Relaxed surfaces of LaZr2Pt (P42/n)

Miller indices refer to the conventional cell with roughly a = 11.8 Å, c = 5.7 Å. A slab's termination, or an adsorbate's site, needn't be the most stable one. Unless it was free, the lattice is the bulk crystal's, which may come from another functional.

A (110) slab (16 La, 16 Pt and 32 Zr atoms), relaxed in r2SCAN with the first 28 atoms held:
64
Lattice="5.7433 0 0 0 16.6813 0 0 0 31.5221" pbc="T T F"
Zr 2.092 1.376 12.194
Zr 3.651 9.716 12.194
Zr 2.046 4.477 13.015
Zr 3.698 12.817 13.015
Pt 3.301 7.155 13.315
Pt 2.442 15.496 13.315
La 0.31 7.941 13.855
La 5.434 16.282 13.855
Zr 4.964 4.773 14.385
Zr 0.78 13.114 14.385
Pt 0.43 2.446 14.576
Pt 5.314 10.787 14.576
La 3.181 1.906 15.361
La 2.562 10.246 15.361
La 2.562 6.435 16.161
La 3.181 14.776 16.161
Pt 5.314 5.894 16.946
Pt 0.43 14.235 16.946
Zr 0.78 3.567 17.137
Zr 4.964 11.908 17.137
La 5.434 0.4 17.667
La 0.31 8.74 17.667
Pt 2.442 1.185 18.207
Pt 3.301 9.526 18.207
Zr 3.698 3.864 18.508
Zr 2.046 12.205 18.508
Zr 3.651 6.965 19.328
Zr 2.092 15.306 19.328
La 2.569 6.551 7.947
La 3.174 14.892 7.947
Pt 5.652 5.921 8.783
Pt 0.091 14.262 8.783
Zr 4.296 3.543 9.025
Zr 1.447 11.884 9.025
La 0.493 0.589 9.179
La 5.25 8.93 9.179
Pt 3.323 1.05 9.75
Pt 2.42 9.391 9.75
Zr 1.463 3.936 10.206
Zr 4.28 12.277 10.206
Zr 1.82 7.082 11.099
Zr 3.924 15.423 11.099
Zr 4.632 5.68 11.264
Zr 1.112 14.02 11.264
Zr 4.883 2.681 11.899
Zr 0.86 11.022 11.899
Zr 0.86 5.66 19.623
Zr 4.883 14 19.623
Zr 1.112 2.661 20.258
Zr 4.632 11.001 20.258
Zr 3.924 1.259 20.424
Zr 1.82 9.599 20.424
Zr 4.28 4.404 21.316
Zr 1.463 12.745 21.316
Pt 2.42 7.29 21.772
Pt 3.323 15.631 21.772
La 5.25 7.752 22.343
La 0.493 16.092 22.343
Zr 1.447 4.797 22.498
Zr 4.296 13.138 22.498
Pt 0.091 2.419 22.739
Pt 5.652 10.76 22.739
La 3.174 1.79 23.575
La 2.569 10.13 23.575

A (101) slab (16 La, 16 Pt and 32 Zr atoms), relaxed in r2SCAN with the first 24 atoms held:
64
Lattice="11.7955 0 0 0 13.1194 0 0 0 25.5627" pbc="T T F"
La 1.884 3.978 11.055
Zr 7.297 4.879 11.14
Zr 3.739 7.475 11.283
La 10.477 10.03 11.302
Pt 0.381 1.387 11.495
Zr 0.546 7.202 11.468
Zr 10.07 3.449 11.887
Pt 9.738 6.44 12.228
La 7.217 8.115 12.235
Zr 1.399 12.013 12.319
La 4.014 1.047 12.482
Zr 7.623 2.028 12.579
Zr 4.172 10.543 12.984
La 7.782 11.524 13.08
Zr 10.396 0.558 13.243
La 4.579 4.456 13.328
Pt 2.057 6.131 13.334
Zr 1.726 9.122 13.676
Zr 11.249 5.369 14.095
Pt 11.414 11.184 14.068
La 1.319 2.541 14.26
Zr 8.056 5.096 14.279
Zr 4.499 7.693 14.423
La 9.912 8.593 14.508
Zr 8.915 13.108 8.134
Pt 1.917 3.973 8.295
La 8.362 8.919 8.306
Zr 4.336 8.102 8.354
La 3.336 1.508 8.68
La 0.414 11.878 8.84
Zr 1.91 6.738 8.892
Zr 11.33 2.166 9.089
Zr 4.572 5.063 9.114
Pt 11.589 8.565 9.108
La 10.153 5.781 9.242
Zr 8.205 2.709 9.385
Pt 6.46 6.987 9.569
Pt 7.967 11.172 9.878
Zr 6.359 0.28 10.124
Zr 5.457 10.141 10.097
Pt 3.7 12.125 10.309
Pt 5.428 2.921 10.426
Zr 2.248 9.694 10.371
Zr 9.443 0.433 10.705
Zr 2.353 12.138 14.857
Pt 6.368 9.65 15.137
Zr 9.548 2.877 15.191
Pt 8.095 0.446 15.253
Zr 5.436 12.291 15.439
Zr 6.338 2.43 15.465
Pt 3.828 1.399 15.684
Pt 5.336 5.584 15.994
Zr 3.591 9.862 16.178
La 1.643 6.79 16.321
Zr 7.224 7.508 16.448
Pt 0.207 4.006 16.455
Zr 0.465 10.405 16.474
La 11.381 0.694 16.723
Zr 9.885 5.833 16.671
La 8.46 11.063 16.883
Zr 7.46 4.469 17.208
La 3.433 3.652 17.257
Pt 9.878 8.598 17.268
Zr 2.88 12.583 17.429

A (201) slab (24 La, 24 Pt and 48 Zr atoms), relaxed in r2SCAN with the first 34 atoms held:
96
Lattice="11.7955 0 0 0 16.4643 0 0 0 27.8996" pbc="T T F"
Zr 1.399 2.853 11.935
Zr 8.056 9.357 11.85
Zr 10.396 4.724 12.29
Zr 3.739 14.684 12.374
La 1.319 6.926 12.633
Zr 0.546 14.482 12.635
La 7.782 2.628 12.81
Zr 4.172 1.666 13.026
Zr 7.297 12.173 13.052
La 7.217 15.59 13.077
Pt 5.517 10.247 13.24
La 1.884 11.292 13.254
Zr 9.637 7.604 13.557
Pt 9.738 13.997 13.596
Zr 6.444 7.338 13.752
Pt 11.414 2.614 13.855
Zr 1.726 0.533 14.129
Pt 7.955 5.219 14.127
Pt 3.841 6.365 14.211
Zr 10.07 11.05 14.21
Pt 0.381 8.969 14.484
Zr 5.351 4.246 14.587
Pt 2.057 14.051 14.743
Zr 2.159 3.979 14.781
La 9.912 0.292 15.085
Pt 6.279 1.337 15.099
Zr 7.623 9.918 15.312
La 4.579 12.458 15.262
Zr 4.499 15.875 15.287
La 4.014 8.956 15.528
La 10.477 4.658 15.705
Zr 11.249 13.566 15.704
Zr 1.399 6.86 16.049
Zr 8.056 13.364 15.965
Zr 1.254 14.161 7.973
Zr 3.146 11.604 8.442
La 2.248 3.155 8.523
Zr 0.11 11.183 8.613
La 8.586 16.071 8.72
Zr 8.114 7.755 8.82
La 1.025 7.548 8.936
La 7.074 11.47 8.868
Zr 9.702 4.693 9.245
Pt 6.021 6.057 9.236
Zr 4.224 14.28 9.248
Zr 6.443 3.376 9.257
Zr 11.405 1.774 9.442
Pt 9.566 10.006 9.451
Pt 11.489 15.439 9.688
Pt 8.731 2.245 9.901
Pt 0.455 4.827 10.271
Pt 1.977 10.067 10.267
Pt 4.207 2.32 10.361
Zr 1.693 13.244 10.479
Pt 6.712 13.919 10.517
Zr 2.212 0.084 10.566
Zr 5.693 0.167 10.563
Zr 10.183 7.242 10.721
La 4.687 8.607 10.712
La 9.814 12.961 10.758
Zr 4.703 11.961 11.136
La 4.103 5.026 11.343
Zr 7.646 6.023 11.291
Zr 11.316 9.8 11.477
La 10.378 0.42 11.886
Zr 10.361 8.676 16.367
Zr 0.676 1.767 16.525
Zr 3.804 2.309 16.517
La 7.823 6.622 16.933
Zr 4.2 5.606 17.029
Zr 7.308 16.098 17.037
La 1.124 10.625 17.132
La 7.069 3.101 17.398
Zr 9.599 11.511 17.532
La 2.001 15.244 17.493
Pt 5.127 14.203 17.696
Zr 1.552 4.341 17.837
Pt 10.045 2.189 17.874
Zr 6.233 11.338 17.886
Pt 11.448 6.75 18.092
Pt 7.82 9.266 18.114
Zr 10.218 15.052 18.111
Pt 3.799 10.005 18.305
Pt 0.139 12.97 18.35
Zr 2.454 7.36 18.723
Pt 2.496 1.753 18.868
Pt 6.12 5.465 19.024
Zr 5.511 8.097 19.038
Zr 7.503 13.92 18.963
La 4.966 0.239 19.373
Zr 8.621 0.638 19.484
Zr 0.024 1.18 19.521
Zr 3.937 3.997 19.535
La 9.965 4.57 19.507
La 3.375 12.465 19.52
La 10.161 8.831 19.674

A (221) slab (32 La, 32 Pt and 64 Zr atoms), relaxed in r2SCAN with the first 48 atoms held:
128
Lattice="16.4643 0 0 8.0137 14.3824 0 0 0 29.0585" pbc="T T F"
Zr 11.114 11.722 12.175
La 9.539 3.394 12.337
Pt 13.85 1.301 12.366
La 7.722 13.747 12.515
La 21.346 10.332 12.701
Zr 8.298 10.412 12.726
Zr 13.133 9.312 12.812
La 17.843 10.948 12.805
La 11.515 6.302 12.879
Zr 16.226 7.938 12.872
Zr 4.596 6.838 12.958
La 8.013 6.918 12.983
La 5.173 3.503 13.169
Pt 7.495 1.566 13.318
La 19.82 13.856 13.347
Zr 18.245 5.528 13.509
Zr 2.899 0.108 13.788
Zr 15.931 2.872 13.796
Pt 19.135 8.405 13.823
Zr 15.747 13.39 13.874
Pt 15.252 10.336 13.985
Zr 14.799 5.51 14.292
Pt 2.414 2.793 14.489
Zr 12.867 12.042 14.479
Zr 12.485 2.854 14.579
Pt 22.938 12.103 14.569
Zr 10.553 9.386 14.767
Pt 10.1 4.56 15.074
Zr 9.604 1.506 15.184
Pt 6.217 6.49 15.236
Zr 14.439 0.406 15.27
Zr 9.421 12.024 15.262
Zr 7.107 9.368 15.55
La 5.532 1.04 15.711
Pt 17.857 13.329 15.741
La 20.179 11.393 15.889
La 17.339 7.977 16.075
Zr 20.755 8.058 16.1
Zr 12.219 5.584 16.246
Zr 9.126 6.958 16.187
La 13.837 8.593 16.18
La 7.508 3.948 16.253
Zr 17.054 4.484 16.333
La 4.006 4.564 16.358
La 1.166 1.148 16.544
La 15.813 11.501 16.722
Pt 11.502 13.595 16.692
Zr 14.238 3.173 16.883
Pt 6.744 2.441 7.94
Zr 20.181 7.406 8.141
Zr 18.316 14.043 8.446
Zr 6.038 4.983 8.534
Zr 17.629 6.251 8.496
Pt 18.113 9.127 8.54
Pt 14.391 11.493 8.72
La 3.822 2.011 8.778
Zr 15.184 14.195 8.881
Zr 9.359 2.281 8.98
La 13.747 5.464 9.006
Pt 17.951 3.733 9.326
Zr 17.09 11.604 9.431
La 11.885 9.505 9.502
La 9.158 12.303 9.507
Zr 20.293 10.296 9.573
Zr 12.335 12.978 9.589
La 21.89 13.266 9.631
La 9.371 5.947 9.663
La 15.438 8.752 9.661
Zr 8.371 8.982 9.662
La 15.824 1.908 9.911
Pt 11.497 4.057 10.161
Zr 3.573 5.224 10.312
Zr 5.597 7.711 10.286
Zr 11.924 1.427 10.353
Pt 6.609 10.708 10.366
Zr 6.836 2.481 10.546
Pt 19.301 12.609 10.629
Pt 6.612 5.181 11.029
Zr 18.776 7.87 10.961
Pt 2.522 0.147 11.061
Zr 8.946 0.102 11.167
Zr 16.458 5.21 11.175
Zr 14.508 11.716 11.416
Pt 14.083 6.921 11.641
Pt 10.185 8.914 11.705
Zr 2.073 2.689 11.85
Zr 5.365 0.056 11.919
Zr 13.668 3.878 11.868
Zr 11.973 0.457 17.139
Zr 11.683 11.017 17.19
Zr 6.815 12.207 17.209
Pt 15.166 5.982 17.354
Pt 11.269 7.975 17.417
Zr 10.844 3.18 17.643
Zr 8.392 0.412 17.891
Zr 8.893 9.686 17.884
Pt 14.816 0.366 17.997
Pt 18.74 9.715 18.03
Zr 6.576 7.025 18.097
Pt 6.051 2.287 18.43
Zr 18.515 12.415 18.513
Pt 18.742 4.188 18.693
Zr 21.779 9.672 18.747
Zr 13.428 13.468 18.706
Zr 19.754 7.184 18.773
Pt 13.854 10.839 18.897
La 9.528 12.988 19.147
La 3.462 1.63 19.427
Zr 16.98 5.914 19.396
La 9.914 6.144 19.398
La 15.98 8.949 19.396
Zr 13.016 1.918 19.47
Zr 5.059 4.599 19.486
La 16.194 2.593 19.552
Zr 8.261 3.292 19.628
La 13.467 5.391 19.556
Pt 7.4 11.163 19.733
La 11.605 9.432 20.053
Zr 15.993 12.615 20.078
Zr 10.167 0.701 20.178
Pt 10.96 3.402 20.338
La 21.53 12.885 20.28
Pt 7.239 5.769 20.518
Zr 19.314 9.913 20.525
Zr 7.036 0.852 20.613
Zr 7.723 8.645 20.562
Zr 5.171 7.49 20.917
Pt 18.608 12.455 21.118

A (111) slab (24 La, 24 Pt and 48 Zr atoms), relaxed in r2SCAN with the first 36 atoms held:
96
Lattice="13.1194 0 0 2.5142 12.8762 0 0 0 29.3776" pbc="T T F"
La 11.177 11.675 12.04
La 5.004 1.653 12.097
Zr 11.091 1.888 12.575
La 3.09 5.013 12.55
Zr 9.67 4.406 12.923
Zr 3.444 8.636 12.946
Zr 7.941 11.162 13.012
La 1.595 1.832 13.098
Pt 6.679 3.966 13.102
Pt 11.732 6.494 13.408
Zr 5.917 6.656 13.45
La 9.141 8.047 13.608
Pt 14.12 10.094 13.81
Zr 3.13 11.602 14.134
Pt 6.053 12.622 14.116
Zr 8.024 1.602 14.307
Zr 12.561 4.162 14.296
Zr 14.226 7.095 14.572
Zr 5.644 9.654 14.561
Zr 13.051 12.532 14.734
Pt 10.129 11.511 14.752
Pt 12.667 1.163 15.058
La 4.526 3.21 15.26
Zr 7.75 4.601 15.418
Pt 1.936 4.763 15.46
Pt 6.988 7.291 15.765
La 12.072 9.425 15.77
Zr 5.727 0.095 15.856
Zr 10.223 2.621 15.922
Zr 3.997 6.851 15.945
La 10.578 6.244 16.318
Zr 2.576 9.369 16.292
La 8.663 9.604 16.771
La 5.004 12.458 16.827
La 0.575 2.943 17.281
Zr 11.091 12.693 17.306
La 5.894 7.284 7.867
Zr 13.333 4.023 8.337
Zr 8.159 1.912 8.356
La 4.073 3.887 8.536
Pt 8.97 6.231 8.565
Zr 8.61 8.916 8.561
Zr 5.943 10.424 8.578
La 11.998 10.79 8.606
Zr 11.989 6.557 8.702
Pt 14.037 8.733 8.909
Pt 3.578 11.967 9.263
Pt 5.777 1.737 9.4
Zr 2.91 0.871 9.548
Zr 1.863 6.298 9.48
Zr 12.574 1.538 9.639
Zr 10.328 3.856 9.626
Pt 9.994 0.641 9.776
Zr 3.589 9.138 9.775
Zr 8.058 11.792 9.997
Pt 1.855 3.222 10.308
La 6.974 4.971 10.361
Pt 4.427 6.784 10.592
Pt 9.758 9.602 10.747
Zr 10.003 6.845 10.844
Zr 6.62 8.824 11.069
Zr 8.282 2.094 11.246
Zr 12.636 4.758 11.215
La 14.658 11.695 11.257
La 13.063 8.353 11.546
Zr 5.135 11.377 11.565
Zr 14.028 6.535 17.62
Zr 7.15 2.382 17.743
La 14.741 12.665 17.8
Pt 4.037 1.869 17.891
Zr 5.458 9.077 17.857
Zr 3.491 4.593 18.129
Pt 9.227 4.401 18.27
La 6.662 5.951 18.37
Pt 11.431 8.09 18.572
Zr 13.644 9.687 18.702
Zr 8.117 12.486 18.745
Pt 3.567 10.602 19.011
Zr 10.086 2.044 19.104
Zr 3.027 7.71 19.157
Zr 11.669 5.015 19.393
Pt 7.626 9.464 19.613
Zr 10.435 10.414 19.56
Pt 12.58 12.027 19.762
Pt 12.683 2.652 19.98
La 1.933 1.162 20.177
Zr 5.147 2.414 20.187
Zr 7.736 0.729 20.302
Zr 1.563 4.984 20.261
La 9.355 7.299 20.449
Zr 5.795 11.075 20.435
Pt 4.522 5.117 20.455
Zr 13.227 7.439 20.48
La 7.81 3.948 21.041
La 5.449 7.66 21.305
La 15.074 10.887 21.304

A (001) slab (16 La, 16 Pt and 32 Zr atoms), relaxed in r2SCAN with the first 32 atoms held:
64
Lattice="11.7955 0 0 0 11.7955 0 0 0 25.9068" pbc="T T F"
Zr 6.444 1.399 10.738
Zr 9.637 1.726 10.692
Zr 8.056 4.172 10.692
Zr 11.249 4.499 10.738
Pt 3.841 0.381 11.088
Pt 2.057 5.517 11.088
La 7.217 7.782 11.208
La 10.477 9.912 11.208
La 1.319 1.884 11.827
La 4.579 4.014 11.827
Pt 9.738 6.279 11.947
Pt 7.955 11.414 11.947
Zr 0.546 7.297 12.297
Zr 3.739 7.623 12.344
Zr 2.159 10.07 12.344
Zr 5.351 10.396 12.297
Zr 10.396 0.546 13.61
Zr 7.623 2.159 13.563
Zr 10.07 3.739 13.563
Zr 7.297 5.351 13.61
Pt 6.279 7.955 13.96
Pt 11.414 9.738 13.96
La 4.014 1.319 14.08
La 1.884 4.579 14.08
La 9.912 7.217 14.699
La 7.782 10.477 14.699
Pt 0.381 2.057 14.819
Pt 5.517 3.841 14.819
Zr 4.499 6.444 15.169
Zr 1.726 8.056 15.215
Zr 4.172 9.637 15.215
Zr 1.399 11.249 15.169
Zr 10.5 0.638 7.807
Zr 7.193 5.26 7.807
La 3.973 1.389 8.334
Zr 7.753 2.124 8.252
Zr 9.94 3.773 8.252
La 1.924 4.508 8.334
Pt 6.603 7.809 8.493
Pt 11.09 9.884 8.493
La 9.983 7.103 8.668
La 7.711 10.591 8.668
Pt 0.493 2.089 8.976
Pt 5.405 3.809 8.976
Zr 4.516 6.427 9.464
Zr 1.382 11.266 9.464
Zr 1.713 8.156 9.78
Zr 4.185 9.538 9.78
Zr 9.538 1.713 16.127
Zr 8.156 4.185 16.127
Zr 6.427 1.382 16.443
Zr 11.266 4.516 16.443
Pt 3.809 0.493 16.931
Pt 2.089 5.405 16.931
La 7.103 7.711 17.239
La 10.591 9.983 17.239
Pt 9.884 6.603 17.414
Pt 7.809 11.09 17.414
La 1.389 1.924 17.573
La 4.508 3.973 17.573
Zr 3.773 7.753 17.655
Zr 2.124 9.94 17.655
Zr 0.638 7.193 18.1
Zr 5.26 10.5 18.1

A (301) slab (32 La, 32 Pt and 64 Zr atoms), relaxed in r2SCAN with the first 52 atoms held:
128
Lattice="11.7955 0 0 0 20.8806 0 0 0 29.2326" pbc="T T F"
Zr 5.351 7.082 12.086
La 4.014 11.886 12.081
Zr 2.159 6.86 12.329
Zr 7.297 19.291 12.263
Pt 9.738 0.306 12.437
Zr 1.726 3.353 12.369
La 1.884 18.467 12.635
Pt 5.517 17.44 12.827
La 1.319 14.064 12.887
Zr 1.399 9.934 13.004
Zr 10.396 11.838 12.984
La 10.477 7.707 13.101
Pt 6.279 4.332 13.161
La 9.912 3.305 13.353
Pt 2.057 0.585 13.551
Zr 10.07 18.419 13.62
Zr 4.499 2.48 13.725
Zr 9.637 14.912 13.659
La 7.782 9.885 13.908
Zr 6.444 14.689 13.902
Zr 3.739 5.478 14.348
Zr 4.172 8.985 14.309
Pt 0.381 16.432 14.298
La 4.579 20.006 14.374
Pt 3.841 13.825 14.545
Zr 11.249 0.298 14.589
Zr 0.546 5.332 14.644
Pt 7.955 12.686 14.688
Zr 8.056 0.152 14.885
La 7.217 6.504 14.859
Pt 11.414 10.078 14.934
Zr 7.623 17.526 14.924
Zr 5.351 11.822 15.33
La 4.014 16.625 15.325
Zr 7.297 3.15 15.507
Zr 1.726 8.092 15.613
Zr 2.159 11.599 15.574
Pt 9.738 5.045 15.681
La 1.884 2.325 15.879
Pt 5.517 1.298 16.071
La 1.319 18.803 16.131
Zr 1.399 14.673 16.249
Zr 10.396 16.577 16.228
La 10.477 12.446 16.346
Pt 6.279 9.071 16.406
La 9.912 8.044 16.598
Pt 2.057 5.324 16.796
Zr 10.07 2.277 16.864
Zr 9.637 19.651 16.903
Zr 4.499 7.219 16.97
Zr 6.444 19.428 17.147
La 7.782 14.624 17.152
La 6.414 17.875 8.253
Pt 3.793 4.336 8.445
Zr 2.984 17.213 8.397
Zr 11.328 15.923 8.48
Zr 3.255 20.387 8.594
Pt 0.325 0.315 8.785
Zr 5.247 1.957 8.984
La 4.707 7.048 8.987
Zr 7.957 14.294 9.009
La 1.819 13.041 9.089
Zr 2.114 2.355 9.32
Pt 8.972 16.766 9.293
Zr 0.898 18.684 9.551
La 9.368 19.85 9.615
Pt 5.846 12.661 9.732
La 10.615 3.022 9.775
Zr 1.518 5.285 9.786
Zr 9.961 7.179 9.799
La 1.045 8.902 9.878
Pt 6.188 20.416 9.866
Pt 1.588 15.735 10.084
Zr 6.234 10.042 10.476
Zr 9.479 10.443 10.621
La 7.675 5.031 10.661
Zr 10.329 13.904 10.699
Zr 4.346 18.723 10.713
La 4.618 15.237 10.762
Pt 0.407 11.557 11.045
Zr 4.25 4.237 11.079
Pt 7.875 8.095 11.122
Pt 3.799 9.03 11.22
Zr 3.704 0.909 11.339
Zr 0.482 0.468 11.385
Pt 11.315 5.488 11.434
Zr 10.962 16.755 11.361
La 7.227 1.687 11.742
Zr 7.644 12.866 11.715
Zr 7.856 16.21 11.662
La 4.568 3.943 17.49
Zr 4.151 13.645 17.518
Zr 3.94 10.3 17.571
Pt 0.48 0.142 17.799
Zr 11.314 5.162 17.848
Zr 8.091 4.72 17.893
Zr 0.834 9.756 17.872
Pt 7.996 17.481 18.012
Pt 3.921 18.415 18.111
Zr 7.546 1.393 18.153
Pt 11.388 14.953 18.188
Zr 7.449 7.788 18.519
La 7.177 11.273 18.471
Zr 1.466 12.607 18.534
La 4.121 0.599 18.571
Zr 2.316 16.068 18.611
Zr 5.561 16.469 18.757
Pt 10.207 10.776 19.148
Zr 10.278 0.345 19.447
Pt 5.608 6.094 19.367
La 10.75 17.608 19.354
Zr 1.834 19.332 19.434
La 1.181 2.608 19.457
Pt 5.949 13.85 19.5
La 2.428 6.661 19.618
Zr 10.897 7.826 19.681
Zr 9.681 3.274 19.912
Pt 2.823 9.745 19.94
La 9.976 13.469 20.143
Zr 6.549 3.673 20.249
Zr 3.838 12.217 20.223
La 7.088 19.462 20.246
Pt 11.471 5.315 20.448
Zr 8.541 6.124 20.638
Pt 8.002 1.294 20.787
Zr 8.811 9.297 20.835
Zr 0.468 10.587 20.753
La 5.381 8.636 20.979

A (201) slab (24 La, 24 Pt and 48 Zr atoms), relaxed in r2SCAN with the first 34 atoms held:
96
Lattice="11.7955 0 0 0 16.4643 0 0 0 27.629" pbc="T T F"
Zr 1.399 15.311 11.58
Zr 10.396 0.717 11.935
Zr 3.739 10.677 12.019
La 1.319 2.919 12.278
Zr 0.546 10.476 12.28
La 7.782 15.085 12.456
Zr 7.297 8.166 12.697
La 7.217 11.583 12.722
Zr 4.172 14.123 12.671
Pt 5.517 6.24 12.885
La 1.884 7.285 12.899
Zr 9.637 3.597 13.202
Pt 9.738 9.99 13.241
Zr 6.444 3.331 13.397
Pt 11.414 15.072 13.5
Pt 7.955 1.212 13.773
Zr 1.726 12.991 13.774
Pt 3.841 2.358 13.856
Zr 10.07 7.043 13.855
Pt 0.381 4.963 14.129
Zr 5.351 0.239 14.232
Pt 2.057 10.044 14.388
Zr 2.159 16.437 14.427
La 9.912 12.75 14.73
Pt 6.279 13.794 14.744
La 4.579 8.452 14.907
Zr 4.499 11.868 14.932
Zr 7.623 5.911 14.958
La 4.014 4.949 15.173
Zr 11.249 9.559 15.349
La 10.477 0.651 15.351
Zr 8.056 9.357 15.61
Zr 1.399 2.853 15.694
Zr 10.396 4.724 16.049
La 2.219 15.653 8.194
Zr 3.327 7.359 8.269
Zr 0.042 7.049 8.373
La 8.576 12.029 8.386
Zr 8.044 3.734 8.46
La 6.995 7.449 8.542
La 1.013 3.611 8.583
Zr 9.679 0.671 8.904
Pt 6.002 1.991 8.877
Zr 6.443 15.785 8.865
Zr 4.304 10.246 8.954
Pt 9.531 5.976 9.138
Zr 11.403 14.265 9.132
Pt 11.56 11.44 9.385
Pt 8.722 14.66 9.564
Zr 1.629 9.379 9.813
Pt 0.444 0.85 9.927
Pt 1.884 6.094 10.005
Pt 4.212 14.79 10
Pt 6.752 9.949 10.177
Zr 5.71 12.646 10.19
Zr 10.165 3.229 10.349
La 4.67 4.593 10.379
Zr 2.209 12.64 10.357
La 9.787 8.945 10.451
Zr 7.633 2.014 10.941
Zr 4.64 7.986 10.872
La 4.086 1.032 10.979
Zr 11.205 5.741 11.287
Zr 7.963 5.347 11.428
La 10.379 12.86 11.528
La 1.417 7.175 16.101
Zr 3.833 14.687 16.201
Zr 0.59 14.293 16.342
La 7.709 2.538 16.65
Zr 4.163 1.556 16.688
Zr 7.156 12.048 16.757
La 2.008 11.089 17.178
Zr 1.63 0.341 17.28
Zr 9.587 7.394 17.272
La 7.125 15.442 17.25
Zr 6.086 7.388 17.439
Pt 5.043 10.085 17.452
Pt 7.584 5.245 17.629
Pt 9.912 13.941 17.624
Pt 11.351 2.72 17.702
Zr 10.167 10.655 17.816
Pt 3.073 5.375 18.065
Pt 0.236 8.594 18.244
Zr 0.393 5.769 18.497
Pt 2.265 14.059 18.491
Zr 2.117 2.899 18.725
Zr 7.492 9.789 18.675
Pt 5.794 1.579 18.752
Zr 5.352 4.25 18.764
La 10.782 16.423 19.046
La 4.801 12.585 19.087
La 3.219 8.005 19.243
Zr 3.751 16.301 19.169
Zr 11.753 12.985 19.256
La 9.576 4.381 19.435
Zr 8.469 12.675 19.36

A (100) slab (8 La, 8 Pt and 16 Zr atoms), relaxed in r2SCAN with the first 16 atoms held:
32
Lattice="5.7433 0 0 0 11.7955 0 0 0 26.6734" pbc="T T F"
Zr 0.826 4.172 11.178
Pt 5.314 11.414 11.28
La 2.562 10.477 11.453
Zr 3.698 2.159 11.611
Zr 3.651 5.351 11.938
La 0.31 7.782 12.018
Zr 0.78 1.399 12.79
Pt 3.301 7.955 12.956
Pt 2.442 3.841 13.718
Zr 4.964 10.396 13.883
La 5.434 4.014 14.656
Zr 2.092 6.444 14.736
Zr 2.046 9.637 15.062
La 3.181 1.319 15.221
Pt 0.43 0.381 15.394
Zr 4.917 7.623 15.495
Zr 0.205 3.668 8.135
Zr 4.053 1.236 8.641
Pt 2.708 10.519 8.619
La 5.586 9.925 8.676
La 2.556 7.204 9.099
Zr 3.066 3.973 9.227
Pt 5.241 5.872 9.533
Zr 1.285 1.367 9.738
Zr 4.458 10.429 16.935
Pt 0.502 5.924 17.14
Zr 2.677 7.823 17.446
La 3.187 4.591 17.575
La 0.157 1.87 17.998
Zr 1.691 10.56 18.032
Pt 3.035 1.276 18.054
Zr 5.539 8.127 18.539

A (111) slab (24 La, 24 Pt and 48 Zr atoms), relaxed in r2SCAN with the first 38 atoms held:
96
Lattice="13.1194 0 0 2.5142 12.8762 0 0 0 29.8875" pbc="T T F"
Zr 5.091 0.635 12.072
La 2.487 10.385 12.097
La 11.177 0.869 12.55
La 7.519 3.724 12.607
Zr 13.605 3.958 13.085
La 5.604 7.084 13.06
Zr 12.184 6.477 13.433
Zr 7.941 0.356 13.521
Zr 5.958 10.707 13.456
La 4.11 3.902 13.608
Pt 9.194 6.036 13.612
Pt 14.246 8.564 13.918
Zr 8.431 8.726 13.96
La 11.655 10.117 14.118
Pt 3.515 12.165 14.32
Zr 3.13 0.796 14.644
Pt 6.053 1.816 14.625
Zr 10.538 3.673 14.817
Zr 1.956 6.232 14.806
Zr 3.621 9.166 15.082
Zr 8.158 11.725 15.071
Zr 13.051 1.726 15.244
Pt 10.129 0.706 15.262
Pt 2.062 3.234 15.568
La 7.041 5.281 15.77
Zr 10.265 6.672 15.928
Pt 4.45 6.834 15.97
Pt 9.503 9.362 16.275
La 14.586 11.496 16.279
Zr 8.241 2.166 16.366
Zr 12.738 4.692 16.432
Zr 6.512 8.921 16.455
La 13.092 8.314 16.827
Zr 5.091 11.44 16.802
La 5.004 1.653 17.337
La 11.177 11.675 17.281
Zr 11.091 1.888 17.815
La 3.09 5.013 17.79
La 1.319 2.387 8.052
La 8.427 9.391 8.358
Zr 10.42 2.456 8.908
La 6.887 5.938 8.891
Zr 2.878 5.953 8.877
Pt 11.541 8.372 8.995
Zr 14.601 8.448 9.142
Zr 11.083 11.07 9.142
Zr 8.441 12.568 9.089
La 14.302 12.333 9.265
Pt 3.502 10.678 9.392
Pt 3.569 1.296 9.708
Zr 5.599 2.982 9.887
Pt 8.492 3.785 9.941
Zr 13.033 5.725 10.046
Zr 4.523 8.308 9.992
Pt 12.656 2.778 10.256
Zr 6.113 11.259 10.26
Zr 8.062 0.922 10.604
Zr 2.389 3.768 10.695
Pt 4.692 5.357 10.784
La 9.548 7.164 10.889
Pt 7.017 8.911 11.108
Zr 12.633 8.817 11.251
Pt 12.118 11.511 11.483
La 1.466 0.706 11.616
Zr 10.793 4.152 11.616
Zr 9.054 10.93 11.629
Zr 2.074 6.827 11.746
Zr 3.503 8.571 18.142
La 1.596 1.816 18.272
Zr 9.642 4.469 18.259
Zr 7.903 11.247 18.271
Pt 6.578 3.888 18.405
Zr 6.064 6.581 18.637
Pt 11.679 6.488 18.779
La 9.148 8.235 18.999
Pt 14.004 10.041 19.104
Zr 3.187 11.631 19.193
Zr 8.12 1.6 19.283
Zr 12.583 4.14 19.627
Pt 6.04 12.621 19.631
Zr 5.663 9.674 19.842
Zr 14.173 7.09 19.895
Pt 10.205 11.613 19.946
Zr 13.097 12.417 20.001
Pt 12.613 1.227 20.18
Pt 2.075 4.72 20.495
La 4.394 3.066 20.622
Zr 7.613 4.328 20.746
Zr 4.095 6.951 20.745
Zr 10.255 2.83 20.799
Pt 7.155 7.027 20.893
Zr 5.762 0.066 20.98
Zr 2.699 9.446 21.01
La 11.809 9.461 20.996
La 10.269 6.008 21.529
La 1.744 0.135 21.835
